Relaxed structures from a DFT study of Hf(NMe2)4 adsorbed on bare CoSi2(111), ending in a Si-Co-Si trilayer

They can include metastable forms and reference structures, such as a clean host or a free molecule. Learned potentials proposed many of the starting structures, and made any amorphous part.

A slab (C8Co27H24HfN4Si54), relaxed in r2SCAN+rVV10 with the first 27 atoms held:
118
Lattice="11.2586 0 0 -5.6293 9.7502 0 0 0 32" pbc="T T F"
Si 0 0 5
Si 3.753 0 5
Si 7.506 0 5
Si -1.876 3.25 5
Si 1.876 3.25 5
Si 5.629 3.25 5
Si -3.753 6.5 5
Si 0 6.5 5
Si 3.753 6.5 5
Co 0 2.167 5.766
Co 3.753 2.167 5.766
Co 7.506 2.167 5.766
Co -1.876 5.417 5.766
Co 1.876 5.417 5.766
Co 5.629 5.417 5.766
Co -3.753 8.667 5.766
Co 0 8.667 5.766
Co 3.753 8.667 5.766
Si 1.876 1.083 6.532
Si 5.629 1.083 6.532
Si 9.382 1.083 6.532
Si 0 4.333 6.532
Si 3.753 4.333 6.532
Si 7.506 4.333 6.532
Si -1.876 7.583 6.532
Si 1.876 7.583 6.532
Si 5.629 7.583 6.532
Si -0.009 2.171 8.042
Si 3.769 2.175 8.045
Si 7.51 2.172 8.04
Si -1.879 5.41 8.04
Si 1.881 5.416 8.049
Si 5.636 5.412 8.04
Si -3.752 8.648 8.045
Si 0.008 8.662 8.049
Si 3.755 8.663 8.049
Co 1.882 1.08 8.807
Co 5.643 1.081 8.844
Co 9.38 1.082 8.842
Co 0 4.336 8.842
Co 7.509 4.331 8.84
Co -1.868 7.572 8.844
Co 1.885 7.578 8.839
Co 3.761 4.341 8.85
Co 5.626 7.572 8.85
Si 1.881 3.252 9.545
Si -1.866 9.744 9.543
Si 5.629 9.745 9.545
Si -1.877 3.25 9.617
Si 5.637 3.251 9.622
Si 0.009 6.497 9.617
Si 3.754 6.499 9.64
Si 7.509 6.492 9.622
Si 1.883 9.744 9.617
Si 1.886 1.078 11.079
Si 5.667 1.068 11.146
Si 9.366 1.066 11.143
Si 7.512 4.33 11.124
Si 0.007 4.355 11.143
Si -1.845 7.558 11.146
Si 1.886 7.577 11.118
Si 3.764 4.366 11.156
Si 5.606 7.557 11.156
Co 0.02 0.002 11.812
Co 1.884 3.231 11.812
Co -1.875 9.749 11.813
Co -1.863 3.242 11.907
Co 5.633 3.248 11.913
Co -3.749 6.498 11.913
Co 0.057 6.524 11.941
Co 1.883 9.688 11.941
Co 3.699 6.531 11.98
Si 3.752 2.154 12.446
Si -3.743 8.673 12.446
Si 0.017 2.157 12.468
Si 7.515 2.172 12.52
Si -1.876 5.405 12.52
Si 5.631 5.415 12.554
Si -0.048 8.694 12.64
Si 1.862 5.332 12.652
Si 3.819 8.722 12.652
Hf 1.896 7.572 14.416
H 6.231 0.962 14.462
N 1.859 5.292 14.524
H -1.47 7.119 14.462
N -0.086 8.716 14.518
N 3.852 8.745 14.524
H 3.925 4.827 14.682
H 5.289 7.189 14.682
H 8.366 0.777 14.779
H 2.83 3.444 14.804
H -0.243 5.364 14.779
H 5.937 8.83 14.805
H 10.104 0.959 15.015
H 0.47 3.77 15.016
C 5.598 0.331 15.085
H 4.594 0.766 15.084
C 2.968 4.493 15.084
C -1.241 7.984 15.085
C 5.099 8.184 15.084
H -2.121 8.634 15.083
C 9.251 0.292 15.188
C 0.62 4.841 15.187
H 5.994 0.334 16.1
H -1.046 7.641 16.1
H 2.973 4.566 16.171
H 5.038 8.143 16.171
H 9.119 0.129 16.261
H 0.695 5.038 16.261
H 3.69 6.538 16.387
N 1.853 7.597 16.492
C 2.989 6.942 17.117
H 0.129 8.591 17.225
C 1.018 8.079 17.572
H 2.667 6.108 17.76
H 3.55 7.638 17.76
H 0.69 7.248 18.218
H 1.572 8.778 18.218

A slab (C8Co27H24HfN4Si54), relaxed in rev-vdW-DF2 with the first 27 atoms held:
118
Lattice="11.3464 0 0 -5.6732 9.8263 0 0 0 32.2496" pbc="T T F"
Si 0 0 5.039
Si 3.782 0 5.039
Si 7.564 0 5.039
Si -1.891 3.275 5.039
Si 1.891 3.275 5.039
Si 5.673 3.275 5.039
Si -3.782 6.551 5.039
Si 0 6.551 5.039
Si 3.782 6.551 5.039
Co 0 2.184 5.811
Co 3.782 2.184 5.811
Co 7.565 2.184 5.811
Co -1.891 5.459 5.811
Co 1.891 5.459 5.811
Co 5.673 5.459 5.811
Co -3.782 8.735 5.811
Co 0 8.735 5.811
Co 3.782 8.735 5.811
Si 1.891 1.091 6.583
Si 5.673 1.091 6.583
Si 9.455 1.091 6.583
Si 0 4.367 6.583
Si 3.782 4.367 6.583
Si 7.564 4.367 6.583
Si -1.891 7.642 6.583
Si 1.891 7.642 6.583
Si 5.673 7.642 6.583
Si -0.009 2.188 8.104
Si 3.798 2.193 8.107
Si 7.568 2.191 8.102
Si -1.895 5.452 8.102
Si 1.895 5.457 8.113
Si 5.681 5.454 8.102
Si -3.783 8.715 8.107
Si 0.005 8.731 8.114
Si 3.785 8.732 8.113
Co 1.896 1.088 8.873
Co 5.687 1.091 8.914
Co 9.452 1.092 8.912
Co -0.002 4.37 8.913
Co 3.791 4.376 8.921
Co 7.567 4.365 8.912
Co -1.884 7.63 8.915
Co 1.898 7.638 8.907
Co 5.67 7.63 8.921
Si 1.895 3.276 9.63
Si -1.882 9.821 9.626
Si 5.674 9.822 9.629
Si 5.681 3.277 9.707
Si 9.454 3.276 9.703
Si 0.006 6.546 9.699
Si 3.784 6.549 9.723
Si 7.566 6.543 9.707
Si 1.897 9.823 9.699
Si 1.901 1.086 11.168
Si 5.713 1.081 11.237
Si 9.437 1.079 11.233
Si 0.002 4.389 11.233
Si 3.794 4.402 11.246
Si 7.569 4.364 11.216
Si -1.862 7.613 11.237
Si 1.898 7.638 11.2
Si 5.648 7.614 11.247
Co 0.018 0.003 11.912
Co 1.897 3.258 11.912
Co -1.885 9.822 11.911
Co -1.88 3.269 12.009
Co 5.675 3.276 12.014
Co -3.782 6.549 12.014
Co 0.062 6.578 12.042
Co 1.898 9.758 12.042
Co 3.717 6.588 12.084
Si 0.017 2.173 12.606
Si 3.776 2.169 12.581
Si -3.773 8.746 12.581
Si 7.571 2.189 12.656
Si -1.892 5.45 12.656
Si 5.67 5.46 12.688
Si 1.874 5.374 12.769
Si -0.045 8.76 12.759
Si 3.847 8.791 12.768
H 6.334 0.945 14.621
H -1.434 7.145 14.622
Hf 1.915 7.629 14.552
N 1.875 5.336 14.655
N -0.082 8.782 14.655
N 3.881 8.809 14.655
H 3.96 4.911 14.812
H 5.29 7.214 14.811
H 8.476 0.803 14.878
H 2.886 3.493 14.912
H -0.241 5.363 14.879
H 5.983 8.853 14.91
H 4.633 0.794 15.112
H -2.152 8.693 15.117
C 5.631 0.333 15.204
H 10.226 0.94 15.153
H 0.514 3.778 15.155
C 3.001 4.55 15.21
C -1.254 8.059 15.205
C 5.125 8.226 15.209
C 9.345 0.292 15.312
C 0.636 4.865 15.313
H 5.939 0.348 16.258
H 3.003 4.605 16.306
H -1.11 7.783 16.259
H 5.079 8.198 16.305
H 9.185 0.141 16.392
H 0.687 5.079 16.393
H 3.743 6.572 16.573
N 1.897 7.64 16.642
C 3.027 6.987 17.291
H 0.156 8.648 17.339
C 1.045 8.137 17.707
H 2.69 6.155 17.945
H 3.581 7.695 17.943
H 0.706 7.309 18.364
H 1.595 8.849 18.358

A slab (C8Co27H24HfN4Si54), relaxed in vdW-DF2 with the first 27 atoms held:
118
Lattice="11.6053 0 0 -5.8027 10.0505 0 0 0 32.9856" pbc="T T F"
Si 0 0 5.154
Si 3.869 0 5.154
Si 7.737 0 5.154
Si -1.934 3.35 5.154
Si 1.934 3.35 5.154
Si 5.802 3.35 5.154
Si -3.869 6.7 5.154
Si 0 6.7 5.154
Si 3.869 6.7 5.154
Co 0 2.234 5.944
Co 3.869 2.234 5.944
Co 7.737 2.234 5.944
Co -1.934 5.584 5.944
Co 1.934 5.584 5.944
Co 5.802 5.584 5.944
Co -3.869 8.934 5.944
Co 0 8.934 5.944
Co 3.869 8.934 5.944
Si 1.934 1.116 6.733
Si 5.802 1.116 6.733
Si 9.671 1.116 6.733
Si 0 4.466 6.733
Si 3.869 4.466 6.733
Si 7.737 4.466 6.733
Si -1.934 7.817 6.733
Si 1.934 7.817 6.733
Si 5.802 7.817 6.733
Si -0.004 2.236 8.292
Si 3.891 2.244 8.295
Si 7.744 2.236 8.282
Si -1.932 5.576 8.282
Si 1.94 5.581 8.291
Si 5.814 5.577 8.281
Si -3.866 8.909 8.295
Si 0.008 8.929 8.293
Si 3.874 8.93 8.291
Co 1.946 1.11 9.087
Co 5.824 1.11 9.125
Co 9.668 1.108 9.124
Co 0.006 4.474 9.124
Co 3.878 4.483 9.133
Co 7.745 4.463 9.111
Co -1.918 7.803 9.125
Co 1.944 7.811 9.088
Co 5.793 7.801 9.133
Si -1.932 3.349 9.92
Si 1.942 3.349 9.869
Si 5.815 3.351 9.922
Si -3.863 6.69 9.922
Si -5.798 10.045 9.868
Si -1.92 10.043 9.875
Si 0.012 6.696 9.96
Si 3.869 6.7 9.986
Si 1.944 10.043 9.96
Si 1.941 7.814 11.4
Si 1.963 1.102 11.451
Si 5.865 1.103 11.514
Si 9.651 1.097 11.513
Si 0.007 4.495 11.513
Si 3.891 4.516 11.525
Si 7.753 4.458 11.476
Si -1.891 7.771 11.513
Si 5.772 7.774 11.526
Co 1.952 3.34 12.208
Co -5.784 10.041 12.207
Co -1.896 10.029 12.22
Co -1.918 3.341 12.265
Co 5.814 3.353 12.267
Co 7.74 6.69 12.267
Co 0.098 6.74 12.369
Co 3.769 6.759 12.416
Co 1.951 9.946 12.369
Si 0.025 2.22 12.92
Si 3.87 2.21 12.901
Si -3.846 8.945 12.9
Si 7.747 2.23 12.974
Si -1.926 5.578 12.974
Si 5.79 5.591 13.003
Si 3.944 8.997 13.15
Si 1.917 5.49 13.151
Si -0.027 8.95 13.157
Hf 1.987 7.79 14.995
N 1.926 5.438 15.075
N -0.063 8.973 15.097
N 3.994 9.017 15.074
H 6.546 0.9 15.171
H -1.373 7.287 15.174
H 8.753 0.819 15.317
H 2.99 3.609 15.345
H 4.025 5.042 15.275
H -0.201 5.417 15.319
H 5.385 7.396 15.274
H 6.11 9.009 15.344
H 4.809 0.808 15.478
H -2.159 8.837 15.486
H 10.493 0.921 15.599
H 0.58 3.859 15.603
C 3.076 4.657 15.647
C 5.245 8.411 15.646
C 5.77 0.316 15.662
C 9.605 0.296 15.745
C 0.678 4.941 15.747
C -1.253 8.25 15.666
H 5.961 0.307 16.735
H 3.059 4.706 16.736
H -1.145 8.088 16.738
H 5.194 8.402 16.734
H 9.439 0.144 16.815
H 0.727 5.162 16.817
H 3.879 6.696 17.099
N 2.026 7.769 17.122
C 3.162 7.112 17.802
H 0.277 8.785 17.803
C 1.152 8.281 18.189
H 2.815 6.292 18.449
H 3.702 7.822 18.447
H 0.806 7.463 18.842
H 1.692 8.995 18.833
